Relaxed structures from a DFT study of interstitial H near the interface of SiO2 on Si0.75Ge0.25(001) strained to Si

They can include metastable forms and reference structures, such as a clean host or a free molecule. Learned potentials proposed many of the starting structures, and made any amorphous part.

A periodic cell (Ge20H7O69Si113, charge -1), relaxed in r2SCAN:
209
Lattice="10.8886 0 0 0 10.8886 0 0.5327 0.1803 30.2467" pbc="T T T"
O 2.819 8.207 0.14
O 8.333 2.721 0.235
Si 4.409 4.119 0.632
Si 1.66 7.113 0.584
Si 3.941 9.328 0.621
Si 1.292 1.295 0.7
Si 9.156 9.116 0.74
Si 7.258 1.576 0.754
Si 9.446 3.793 0.826
Si 7.461 7.394 0.751
Si 2.817 5.425 1.833
Si 5.588 8.218 1.933
Si 2.837 0.055 1.959
Si 5.695 2.784 2.047
Si 8.33 5.54 1.958
Si 0.107 8.218 1.961
Si 8.303 10.864 2.086
Si 0.052 2.622 2.166
Si 4.211 6.789 3.247
Si 4.225 1.419 3.315
Si 1.507 4.086 3.308
Si 1.48 9.573 3.336
Si 7.009 4.169 3.39
Si 9.709 6.822 3.367
Si 6.861 9.568 3.398
Si 9.621 1.295 3.512
Si 2.882 8.191 4.644
Si 2.887 2.779 4.698
Ge 5.544 5.467 4.736
Si 8.308 8.207 4.701
Ge 5.521 0.042 4.78
Si 8.322 2.776 4.772
Ge 0.151 5.43 4.751
Ge 0.137 10.844 4.836
Ge 1.535 1.421 6.146
Si 4.2 4.098 6.146
Ge 1.546 6.856 6.121
Ge 6.956 6.862 6.138
Si 4.167 9.521 6.131
Ge 6.941 1.432 6.168
Si 9.672 4.082 6.171
Si 9.621 9.498 6.182
Si 0.142 2.758 7.55
Si 5.559 2.781 7.541
Si 2.881 5.469 7.53
Si 8.318 5.455 7.515
Si 5.558 8.22 7.521
Si 11.016 8.177 7.524
Si 2.86 10.896 7.525
Si 8.306 10.911 7.537
Si 4.199 1.406 8.867
Si 9.658 1.397 8.902
Si 1.52 4.108 8.894
Si 6.961 4.108 8.889
Si 9.665 6.818 8.88
Si 4.217 6.853 8.896
Si 1.491 9.538 8.881
Si 6.93 9.563 8.89
Si 8.311 8.193 10.218
Si 2.886 2.766 10.257
Si 8.324 2.776 10.274
Ge 11.02 5.45 10.287
Ge 5.586 5.467 10.279
Si 2.865 8.221 10.266
Ge 5.545 10.941 10.27
Ge 11.01 10.888 10.286
Si 9.614 9.506 11.645
Ge 1.542 1.4 11.674
Ge 6.934 1.444 11.692
Si 4.221 4.098 11.671
Si 9.667 4.093 11.701
Ge 1.527 6.85 11.701
Ge 6.989 6.859 11.689
Si 4.181 9.586 11.669
Si 11.04 2.74 13.046
Si 10.964 8.189 13.046
Si 5.573 8.265 12.995
Si 8.259 10.856 12.997
Si 5.565 2.819 13.111
Si 2.919 5.453 13.066
Si 8.347 5.468 13.093
Si 2.873 10.92 13.114
Si 9.631 1.315 14.282
Si 1.562 4.065 14.398
Si 4.271 6.921 14.362
Si 1.419 9.543 14.39
Si 6.908 9.55 14.429
Si 4.238 1.427 14.479
Si 6.967 4.169 14.48
Si 9.668 6.842 14.49
Si 8.372 2.704 15.669
Si 2.806 8.188 15.696
Si 10.969 10.924 15.737
Ge 11.073 5.412 15.791
Ge 5.769 5.775 15.831
Si 8.32 8.269 15.815
Si 3.075 2.938 15.855
Ge 5.596 10.945 15.887
O 1.038 1.108 16.453
Si 10.078 3.618 16.96
Si 4.189 4.597 17.018
Si 7.312 1.205 17.131
Si 1.794 6.578 17.085
Si 3.973 9.638 17.081
Si 9.457 9.818 17.137
O 2.583 2.541 17.376
Ge 6.958 7.2 17.481
O 3.006 5.597 17.587
O 8.352 10.932 17.655
Si 0.955 2.262 17.756
H 3.035 10.56 17.779
H 9.491 4.118 18.21
O 5.009 4.012 18.299
O 6.79 2.038 18.437
O 1.089 7.227 18.407
O 9.972 8.979 18.463
Si 5.338 8.558 18.595
O 11.184 1.118 18.81
H 1.067 3.347 18.825
Si 6.273 3.422 19.093
O 7.491 4.494 19.211
O 9.578 6.411 19.177
Si 10.622 7.661 19.163
Si 7.997 6.038 19.372
O 5.946 9.81 19.494
O 4.711 7.51 19.713
Si 10.863 1.129 20.374
O 5.744 3.106 20.575
O 9.257 1.012 20.698
O 11.031 8.057 20.68
O 4.652 0.746 21.04
O 7.75 6.38 20.966
Si 5.607 10.341 20.99
O 0.663 10.683 21.015
O 0.527 2.453 21.103
O 3.168 2.857 21.259
Si 4.499 7.61 21.319
Si 4.661 2.309 21.456
Si 10.914 9.346 21.647
O 1.525 4.858 21.684
O 2.985 7.16 21.672
O 6.996 10.753 21.688
O 4.829 9.139 21.766
Si 8.565 0.131 21.869
Si 1.706 3.234 21.854
O 9.332 9.594 21.942
O 5.481 6.629 22.143
Si 6.989 6.11 22.372
Si 2.302 5.981 22.543
O 6.988 4.543 22.815
O 5.187 2.53 22.981
O 0.792 9.071 23.04
O 8.759 0.905 23.273
O 3.483 5.194 23.33
O 1.552 2.769 23.398
O 7.625 6.955 23.61
O 1.354 6.607 23.692
Si 6.21 3.495 23.786
H 2.061 3.217 24.08
Si 0.646 7.964 24.197
O 9.992 7.639 24.449
O 7.225 2.556 24.625
Si 8.106 1.202 24.706
O 5.374 4.363 24.876
Si 3.949 5.112 24.862
Si 8.538 7.189 24.92
O 7.191 10.813 25.159
O 4.073 6.579 25.519
O 2.79 4.214 25.566
O 1.287 8.505 25.565
O 9.332 1.45 25.735
O 8.659 5.792 25.752
O 7.966 8.368 25.89
O 5.447 8.84 25.944
H 2.765 10.525 25.976
Si 6.895 9.56 26.146
O 0.765 2.718 26.397
Si 4.552 7.661 26.626
Si 2.114 9.388 26.635
Si 10.162 2.245 26.86
Si 2.049 3.584 26.852
O 9.35 3.608 27.219
Si 8.957 5.185 27.221
O 3.252 8.39 27.263
O 3.118 2.623 27.589
O 5.295 4.159 27.647
O 5.412 6.837 27.737
O 6.939 10.18 27.653
O 1.647 4.807 27.82
O 1.106 9.96 27.77
O 10.186 6.035 27.889
O 5.382 1.453 27.956
O 10.359 1.193 28.086
O 7.611 5.359 28.093
Si 4.578 2.825 28.247
Si 6.022 5.454 28.327
Si 6.165 0.242 28.711
Si 0.579 5.556 28.77
Si 11.038 10.778 28.786
O 9.93 9.763 29.406
O 1.366 6.769 29.496
O 5.107 10.212 29.526
H 7.71 7.345 29.561
O 7.228 0.952 29.692
O 4.441 3.117 29.836
O 10.911 4.485 29.835
O 5.747 5.388 29.929
H 2.348 2.435 29.972
O 0.983 0.362 30.083

A periodic cell (Ge20H7O69Si113, charge -1), relaxed in r2SCAN:
209
Lattice="10.8886 0 0 0 10.8886 0 0.5327 0.1803 30.2467" pbc="T T T"
O 2.808 8.193 0.143
O 8.318 2.704 0.239
Si 4.397 4.114 0.629
Si 1.651 7.098 0.591
Si 3.93 9.316 0.622
Si 1.275 1.278 0.705
Si 9.137 9.102 0.744
Si 7.24 1.56 0.755
Si 9.431 3.776 0.831
Si 7.446 7.376 0.757
Si 2.807 5.412 1.841
Si 5.573 8.201 1.938
Si 2.819 0.034 1.965
Si 5.674 2.764 2.046
Si 8.312 5.52 1.965
Si 0.09 8.198 1.962
Si 8.282 10.847 2.091
Si 0.037 2.605 2.171
Si 4.208 1.398 3.321
Si 1.494 4.067 3.314
Si 4.197 6.772 3.257
Si 1.464 9.547 3.341
Si 6.991 4.144 3.394
Si 9.694 6.8 3.372
Si 6.844 9.547 3.406
Si 9.605 1.274 3.517
Si 2.868 2.754 4.706
Ge 5.526 5.44 4.742
Si 2.863 8.166 4.655
Si 8.29 8.181 4.707
Si 8.303 2.75 4.781
Ge 0.133 5.406 4.759
Ge 0.118 10.815 4.839
Ge 5.501 10.907 4.789
Ge 1.515 1.389 6.15
Ge 1.529 6.827 6.134
Ge 6.939 6.833 6.144
Si 4.148 9.494 6.142
Ge 6.924 1.403 6.181
Si 4.183 4.07 6.155
Si 9.656 4.053 6.18
Si 9.604 9.469 6.19
Si 2.861 5.436 7.543
Si 8.296 5.423 7.523
Si 10.996 8.147 7.538
Si 5.538 8.186 7.529
Si 2.839 10.868 7.535
Si 8.288 10.875 7.549
Si 11.01 2.718 7.558
Si 5.538 2.75 7.555
Si 4.179 1.371 8.883
Si 9.635 1.36 8.919
Si 1.509 4.057 8.901
Si 6.941 4.078 8.904
Si 4.197 6.822 8.909
Si 9.643 6.781 8.889
Si 1.471 9.51 8.894
Si 6.911 9.524 8.9
Si 8.287 8.151 10.233
Si 2.874 2.727 10.287
Si 8.293 2.734 10.291
Ge 5.559 5.432 10.296
Ge 10.995 5.39 10.277
Si 2.847 8.194 10.277
Ge 5.523 10.898 10.279
Ge 10.994 10.859 10.308
Ge 1.531 1.359 11.712
Ge 6.888 1.41 11.712
Si 9.65 4.041 11.71
Si 4.214 4.059 11.708
Ge 1.511 6.781 11.67
Ge 6.958 6.823 11.71
Si 9.591 9.468 11.654
Si 4.162 9.556 11.695
Si 10.938 8.095 13.004
Si 5.543 8.229 13.026
Si 8.222 10.821 13
Si 11.039 2.72 13.078
Si 2.898 5.424 13.074
Si 8.308 5.397 13.088
Si 5.529 2.764 13.176
Si 2.885 10.903 13.163
Si 9.605 1.278 14.278
Si 1.444 9.404 14.314
Si 1.575 4.047 14.438
Si 4.259 6.86 14.392
Si 6.864 9.546 14.45
Si 6.959 4.116 14.525
Si 9.618 6.78 14.457
Si 4.155 1.469 14.612
Si 10.93 10.729 15.579
Si 8.355 2.629 15.739
Si 2.8 8.123 15.732
Ge 11.053 5.415 15.777
Si 8.267 8.195 15.766
Ge 5.727 5.698 15.865
Ge 5.573 10.955 15.944
Si 3.129 3.13 16.02
O 1.101 0.855 16.304
Si 10.094 3.606 16.957
Si 9.462 9.682 17.047
Si 1.763 6.523 17.127
Si 3.954 9.61 17.099
Si 7.352 1.107 17.23
Si 0.851 2.011 17.409
O 2.347 2.628 17.447
Si 4.362 4.709 17.449
Ge 6.927 7.182 17.465
O 8.415 10.812 17.6
O 2.851 5.46 17.653
H 3.015 10.514 17.82
O 5.224 3.326 17.947
H 9.702 3.971 18.332
O 9.992 8.921 18.401
O 1.076 7.178 18.452
H 4.901 5.485 18.635
Si 5.359 8.585 18.607
O 11.211 1.241 18.745
O 7.117 1.83 18.681
Si 6.408 3.248 19.039
O 7.531 4.436 19.062
O 9.558 6.379 19.195
Si 10.601 7.629 19.167
Si 7.964 5.992 19.318
O 5.976 9.873 19.459
O 4.736 7.619 19.788
Si 10.913 1.255 20.323
O 5.787 3.196 20.526
O 9.328 1.207 20.712
O 11 8.117 20.664
O 4.64 0.841 20.939
O 0.647 2.623 20.893
O 7.675 6.295 20.911
Si 5.638 10.46 20.931
O 0.674 10.778 20.936
O 3.228 3.014 21.201
Si 4.694 2.395 21.391
Si 4.555 7.743 21.386
O 1.572 5.01 21.615
Si 10.896 9.444 21.577
O 7.014 10.968 21.592
O 3.032 7.325 21.747
Si 8.583 0.283 21.821
Si 1.759 3.386 21.766
O 4.919 9.277 21.793
O 9.315 9.727 21.827
O 5.514 6.753 22.23
Si 6.996 6.132 22.369
Si 2.316 6.112 22.536
O 5.189 2.555 22.932
O 6.954 4.579 22.853
O 0.741 9.188 22.989
O 8.759 0.966 23.274
O 1.512 2.869 23.277
O 3.455 5.273 23.331
O 7.75 6.966 23.547
O 1.322 6.718 23.655
Si 6.175 3.509 23.791
H 1.969 3.288 24.013
Si 0.654 8.095 24.167
O 10.021 7.776 24.531
O 7.179 2.562 24.634
Si 8.074 1.215 24.704
O 5.308 4.348 24.878
Si 3.901 5.129 24.865
Si 8.574 7.226 24.911
O 7.169 10.809 25.127
O 2.722 4.225 25.53
O 1.383 8.667 25.475
O 4.035 6.577 25.557
O 8.708 5.822 25.732
O 9.285 1.454 25.752
O 7.912 8.36 25.874
O 5.404 8.848 25.944
Si 6.858 9.565 26.128
H 2.842 10.629 26.124
O 0.738 2.697 26.382
Si 4.521 7.671 26.647
Si 2.139 9.459 26.659
Si 2.015 3.58 26.831
Si 10.133 2.247 26.865
O 9.342 3.626 27.213
Si 8.955 5.206 27.209
O 3.224 8.404 27.287
O 3.105 2.635 27.558
O 5.278 4.168 27.642
O 6.91 10.194 27.631
O 1.61 4.794 27.808
O 5.385 6.851 27.759
O 1.064 9.966 27.763
O 10.169 6.047 27.912
O 5.357 1.459 27.962
O 7.589 5.381 28.048
O 10.33 1.202 28.096
Si 4.555 2.835 28.238
Si 6.007 5.462 28.323
Si 6.142 0.242 28.707
Si 0.562 5.545 28.778
Si 11.005 10.779 28.791
O 9.9 9.76 29.409
O 1.366 6.746 29.502
O 5.093 10.202 29.524
H 7.697 7.328 29.567
O 7.212 0.943 29.687
O 4.406 3.131 29.825
O 10.895 4.469 29.839
O 5.753 5.374 29.928
H 2.336 2.41 29.972
O 0.956 0.352 30.088

A periodic cell (Ge20H7O69Si113, charge +1), relaxed in r2SCAN:
209
Lattice="10.8886 0 0 0 10.8886 0 0.5327 0.1803 30.2467" pbc="T T T"
O 2.82 8.194 0.15
O 8.33 2.714 0.238
Si 4.402 4.115 0.628
Si 1.66 7.102 0.587
Si 3.936 9.317 0.628
Si 1.288 1.27 0.696
Si 7.457 7.379 0.747
Si 9.146 9.104 0.74
Si 7.253 1.57 0.751
Si 9.449 3.779 0.823
Si 2.816 5.417 1.838
Si 5.587 8.203 1.931
Si 2.833 0.041 1.963
Si 5.69 2.776 2.043
Si 8.329 5.527 1.952
Si 0.102 8.209 1.957
Si 8.298 10.855 2.084
Si 0.054 2.605 2.16
Si 4.212 6.777 3.248
Si 4.224 1.405 3.308
Si 1.505 4.069 3.301
Si 1.479 9.56 3.335
Si 7.009 4.157 3.384
Si 9.708 6.809 3.359
Si 6.859 9.553 3.392
Si 9.623 1.282 3.508
Si 2.883 8.178 4.639
Si 2.884 2.76 4.687
Ge 0.148 5.414 4.739
Ge 5.545 5.452 4.732
Si 8.308 8.192 4.691
Si 8.323 2.765 4.764
Ge 0.139 10.832 4.833
Ge 5.518 10.915 4.77
Ge 1.539 1.408 6.146
Si 4.197 4.072 6.13
Ge 1.545 6.836 6.105
Ge 6.959 6.848 6.13
Si 4.17 9.506 6.124
Ge 6.941 1.414 6.151
Si 9.673 4.071 6.164
Si 9.623 9.483 6.168
Si 0.141 2.747 7.545
Si 5.558 2.758 7.523
Si 2.877 5.441 7.506
Si 8.32 5.444 7.509
Si 5.563 8.204 7.513
Si 11.017 8.159 7.505
Si 2.869 10.88 7.521
Si 8.306 10.893 7.517
Si 4.219 1.38 8.865
Si 9.648 1.381 8.882
Si 1.518 4.099 8.89
Si 6.952 4.09 8.865
Si 4.219 6.814 8.863
Si 9.667 6.815 8.871
Si 1.496 9.514 8.859
Si 6.946 9.544 8.879
Si 2.9 2.752 10.233
Si 8.302 2.757 10.248
Si 2.867 8.171 10.221
Si 8.32 8.184 10.223
Ge 5.592 5.452 10.262
Ge 11.018 5.454 10.283
Ge 5.575 10.912 10.273
Ge 11 10.862 10.25
Ge 1.544 1.371 11.614
Si 4.216 9.489 11.608
Ge 6.956 1.423 11.712
Si 4.229 4.082 11.652
Si 9.62 4.102 11.653
Ge 6.99 6.843 11.68
Ge 1.528 6.853 11.706
Si 9.627 9.505 11.65
Si 11.017 2.743 12.931
Si 2.94 5.45 13.044
Si 5.592 8.223 13.022
Si 2.882 10.819 12.975
Si 8.302 10.848 13.041
Si 5.553 2.798 13.106
Si 8.326 5.46 13.099
Si 10.968 8.203 13.07
Si 4.232 1.26 14.339
Si 9.705 1.365 14.288
Si 1.485 4.082 14.283
Si 4.282 6.868 14.395
Si 1.497 9.54 14.397
Si 6.931 9.537 14.448
Si 6.944 4.152 14.493
Si 9.656 6.85 14.489
Si 2.659 2.478 15.527
Si 11.128 0.142 15.711
Si 8.371 2.697 15.664
Si 2.849 8.168 15.728
Ge 11.109 5.443 15.767
Ge 5.683 5.654 15.912
Si 8.351 8.285 15.857
Ge 5.592 10.931 15.888
O 1.389 1.473 16.399
O 3.5 3.148 16.754
Si 9.966 3.77 16.97
Si 7.289 1.238 17.119
Si 1.793 6.594 17.12
Si 3.993 9.633 17.113
Si 9.518 9.909 17.157
Si 4.149 4.548 17.307
Ge 6.934 7.177 17.512
O 8.377 0.109 17.632
O 2.922 5.55 17.692
Si 0.687 2.318 17.772
H 3.02 10.567 17.758
H 9.478 4.249 18.267
O 6.751 2.128 18.372
H 1.812 2.972 18.445
O 1.054 7.259 18.402
O 10.024 9.081 18.476
O 5.005 4.16 18.615
Si 5.347 8.579 18.649
O 10.969 1.157 18.737
Si 6.326 3.443 19.217
O 9.55 6.505 19.199
Si 10.617 7.733 19.189
O 7.556 4.5 19.294
Si 7.987 6.075 19.45
O 5.945 9.844 19.524
O 4.714 7.526 19.742
Si 10.828 1.191 20.372
O 5.894 2.972 20.677
O 11.048 8.133 20.688
O 9.257 1.15 20.78
O 0.654 2.556 20.83
O 7.752 6.404 21.032
Si 5.611 10.359 21.037
O 0.661 10.755 20.961
O 4.606 0.73 21.105
O 3.252 2.937 21.203
Si 4.509 7.615 21.359
Si 4.693 2.294 21.518
O 1.553 4.91 21.609
O 2.981 7.213 21.683
Si 10.922 9.425 21.655
O 6.999 10.831 21.687
Si 1.764 3.294 21.757
O 4.888 9.129 21.809
Si 8.557 0.215 21.923
O 9.342 9.688 21.914
O 5.461 6.592 22.154
Si 6.973 6.105 22.437
Si 2.276 6.029 22.536
O 6.976 4.534 22.856
O 0.795 9.157 23.042
O 5.149 2.536 23.051
O 1.5 2.738 23.245
O 8.737 0.952 23.334
O 3.425 5.223 23.338
O 1.273 6.654 23.627
O 7.584 6.968 23.659
Si 6.182 3.508 23.849
H 1.937 3.138 24.005
Si 0.614 8.021 24.183
O 9.946 7.736 24.403
O 7.183 2.568 24.694
Si 8.062 1.21 24.775
O 5.332 4.408 24.891
Si 3.887 5.122 24.876
Si 8.535 7.221 24.947
O 7.149 10.805 25.164
O 2.736 4.181 25.532
O 3.989 6.585 25.541
O 1.274 8.514 25.553
O 9.28 1.438 25.807
O 8.72 5.82 25.752
O 7.95 8.377 25.927
O 5.42 8.821 25.942
H 2.735 10.543 25.968
Si 6.858 9.554 26.164
O 0.734 2.695 26.387
Si 4.507 7.664 26.639
Si 2.086 9.408 26.634
Si 2.014 3.571 26.842
Si 10.138 2.251 26.902
O 9.345 3.629 27.241
Si 8.954 5.206 27.234
O 3.22 8.417 27.274
O 3.09 2.627 27.587
O 5.268 4.157 27.647
O 5.361 6.834 27.746
O 6.905 10.181 27.662
O 1.609 4.809 27.789
O 1.066 9.977 27.755
O 10.16 6.054 27.939
O 5.354 1.455 27.965
O 10.35 1.22 28.14
O 7.577 5.382 28.053
Si 4.548 2.826 28.25
Si 5.994 5.455 28.32
Si 6.14 0.248 28.72
Si 0.572 5.552 28.777
Si 11.018 10.777 28.801
O 9.908 9.757 29.409
O 1.378 6.752 29.501
O 5.09 10.216 29.541
H 7.705 7.328 29.559
O 7.213 0.953 29.695
O 4.412 3.121 29.841
O 10.927 4.467 29.842
O 5.745 5.38 29.928
H 2.335 2.398 29.953
O 0.975 0.321 30.107

A periodic cell (Ge20H7O69Si113, charge -1), relaxed in r2SCAN:
209
Lattice="10.8886 0 0 0 10.8886 0 0.5327 0.1803 30.2467" pbc="T T T"
O 2.82 8.206 0.142
O 8.336 2.717 0.241
Si 4.406 4.125 0.639
Si 1.661 7.112 0.59
Si 3.944 9.326 0.622
Si 1.292 1.295 0.711
Si 9.153 9.116 0.741
Si 7.256 1.575 0.759
Si 9.449 3.79 0.83
Si 7.461 7.391 0.755
Si 2.814 5.425 1.845
Si 5.587 8.214 1.939
Si 2.837 0.051 1.964
Si 8.329 5.536 1.962
Si 0.103 8.214 1.964
Si 5.69 2.781 2.051
Si 8.297 10.86 2.091
Si 0.052 2.62 2.176
Si 4.222 1.415 3.324
Si 1.504 4.083 3.322
Si 4.208 6.787 3.257
Si 1.478 9.567 3.34
Si 7.006 4.164 3.395
Si 9.705 6.817 3.375
Si 6.857 9.563 3.407
Si 9.617 1.289 3.516
Si 2.882 2.771 4.712
Ge 5.539 5.46 4.743
Si 2.876 8.185 4.652
Si 8.302 8.199 4.712
Ge 5.514 0.035 4.791
Si 8.314 2.767 4.777
Ge 0.142 5.423 4.765
Ge 0.13 10.834 4.839
Ge 1.54 6.85 6.131
Ge 6.948 6.853 6.149
Si 4.158 9.513 6.142
Ge 1.522 1.409 6.154
Ge 6.936 1.425 6.179
Si 4.196 4.092 6.159
Si 9.66 4.069 6.182
Si 9.615 9.491 6.193
Si 8.303 5.44 7.528
Si 2.872 5.462 7.543
Si 5.546 8.208 7.533
Si 11.008 8.166 7.537
Si 2.845 10.883 7.536
Si 11.016 2.74 7.562
Si 5.553 2.772 7.555
Si 8.299 10.902 7.55
Si 4.183 1.397 8.871
Si 9.645 1.381 8.927
Si 1.509 4.092 8.895
Si 6.948 4.098 8.915
Si 4.205 6.845 8.918
Si 9.655 6.801 8.885
Si 1.48 9.524 8.901
Si 6.92 9.55 8.898
Si 8.301 8.173 10.222
Si 2.875 2.759 10.266
Si 8.311 2.764 10.303
Ge 11.003 5.421 10.289
Ge 5.564 5.454 10.307
Si 2.849 8.205 10.295
Ge 5.524 10.928 10.267
Ge 10.998 10.867 10.313
Ge 1.53 1.402 11.685
Ge 6.892 1.433 11.696
Si 4.195 4.084 11.705
Si 9.665 4.081 11.731
Ge 1.507 6.804 11.712
Ge 6.985 6.845 11.703
Si 9.595 9.475 11.663
Si 4.169 9.583 11.686
Si 5.564 8.252 12.999
Si 8.224 10.843 12.98
Si 11.026 2.713 13.082
Si 5.555 2.821 13.141
Si 2.881 5.419 13.116
Si 8.322 5.439 13.117
Si 10.935 8.121 13.057
Si 2.865 10.936 13.127
Si 9.528 1.343 14.271
Si 1.419 9.495 14.338
Si 4.271 6.899 14.364
Si 6.883 9.557 14.428
Si 4.23 1.441 14.523
Si 1.529 4.025 14.489
Si 7.021 4.087 14.523
Si 9.628 6.797 14.543
Si 10.863 10.834 15.578
Si 2.849 8.23 15.679
Si 8.562 2.836 15.78
Ge 5.788 5.735 15.806
Si 8.277 8.267 15.823
Ge 5.643 0.107 15.901
Ge 11.08 5.423 15.877
Si 3.094 2.944 15.961
O 0.947 1.081 16.243
Si 7.385 1.31 17.071
Si 4.207 4.651 17.072
Si 1.831 6.663 17.064
Si 3.994 9.688 17.055
Si 9.418 9.831 17.112
O 2.547 2.417 17.471
Ge 6.915 7.205 17.476
O 8.382 0.11 17.637
Si 0.959 2.018 17.559
O 3.031 5.673 17.608
Si 10.664 3.978 17.72
H 3.031 10.585 17.754
O 6.786 2.092 18.391
O 4.996 4.077 18.381
O 1.105 7.334 18.372
H 9.44 3.77 18.495
O 9.969 9.053 18.46
Si 5.32 8.59 18.582
H 0.708 4.61 18.722
O 0.488 1.065 18.801
Si 6.307 3.463 19.086
O 9.585 6.485 19.149
Si 10.638 7.735 19.14
O 7.521 4.544 19.175
Si 8.005 6.093 19.361
O 5.957 9.843 19.461
O 4.703 7.566 19.73
Si 10.988 1.166 20.361
O 5.854 3.121 20.591
O 9.384 1.097 20.679
O 11.064 8.13 20.657
O 0.679 2.562 20.912
O 4.687 0.786 21.032
O 7.787 6.397 20.969
Si 5.665 10.395 20.953
O 0.758 10.746 21.067
O 3.271 2.951 21.238
Si 4.55 7.674 21.339
Si 4.741 2.348 21.451
O 1.603 4.942 21.639
O 7.073 10.855 21.581
O 3.034 7.261 21.734
Si 10.966 9.398 21.65
Si 8.632 0.22 21.827
Si 1.794 3.321 21.788
O 4.939 9.192 21.78
O 9.388 9.679 21.919
O 5.516 6.658 22.138
Si 7.023 6.138 22.376
Si 2.35 6.046 22.552
O 7.019 4.576 22.839
O 5.239 2.548 22.987
O 0.816 9.092 23.049
O 8.771 0.98 23.244
O 1.545 2.808 23.301
O 3.512 5.229 23.334
O 7.656 6.99 23.609
O 1.372 6.628 23.697
Si 6.242 3.523 23.805
H 2.015 3.224 24.029
Si 0.668 7.987 24.208
O 10.016 7.661 24.464
Si 8.125 1.224 24.694
O 7.251 2.585 24.651
O 5.387 4.379 24.888
Si 3.961 5.125 24.871
Si 8.56 7.211 24.93
O 7.216 10.822 25.127
O 2.792 4.217 25.549
O 4.077 6.588 25.538
O 1.315 8.53 25.571
O 9.354 1.445 25.724
O 8.668 5.81 25.756
O 7.987 8.391 25.895
O 5.465 8.846 25.933
H 2.78 10.554 26.002
Si 6.908 9.58 26.133
O 0.773 2.72 26.376
Si 4.571 7.676 26.632
Si 2.134 9.409 26.652
Si 2.052 3.591 26.84
Si 10.175 2.247 26.853
O 9.36 3.611 27.204
Si 8.962 5.188 27.221
O 3.276 8.413 27.272
O 3.117 2.632 27.583
O 6.939 10.211 27.634
O 5.286 4.172 27.651
O 5.432 6.851 27.743
O 1.641 4.812 27.806
O 1.118 9.966 27.786
O 10.185 6.036 27.898
O 5.375 1.464 27.965
O 10.372 1.199 28.081
O 7.612 5.348 28.09
Si 4.572 2.837 28.252
Si 6.026 5.46 28.333
Si 6.164 0.251 28.711
Si 0.581 5.553 28.774
Si 11.039 10.783 28.794
O 9.927 9.767 29.406
O 1.374 6.762 29.499
O 5.116 10.207 29.524
H 7.709 7.342 29.566
O 7.229 0.957 29.692
O 4.43 3.131 29.839
O 10.916 4.477 29.835
O 5.749 5.392 29.934
H 2.347 2.428 29.975
O 0.972 0.366 30.097
